Relaxed crystal structures

RbCuSe4 (P212121), relaxed in r2SCAN:
{"group": "P2_12_12_1", "cell": {"a": 5.545, "b": 8.948, "c": 13.504}, "sites": [["Rb", "4a", 0.1825, 0.0612, 0.337], ["Cu", "4a", 0.0285, 0.1406, 0.0664], ["Se", "4a", 0.075, 0.5838, 0.9283], ["Se", "4a", 0.1393, 0.6942, 0.5964], ["Se", "4a", 0.1567, 0.3608, 0.8339], ["Se", "4a", 0.1572, 0.8879, 0.1009]]}

Cu3SbSe3 (Pnma), relaxed in r2SCANh:
{"group": "Pnma", "cell": {"a": 8.01, "b": 10.595, "c": 6.866}, "sites": [["Cu", "4c", 0.2034, 0.25, 0.0631], ["Cu", "8d", 0.0997, 0.047, 0.2374], ["Sb", "4c", 0.2445, 0.25, 0.6139], ["Se", "4c", 0.0078, 0.25, 0.3561], ["Se", "8d", 0.1583, 0.0634, 0.8442]]}
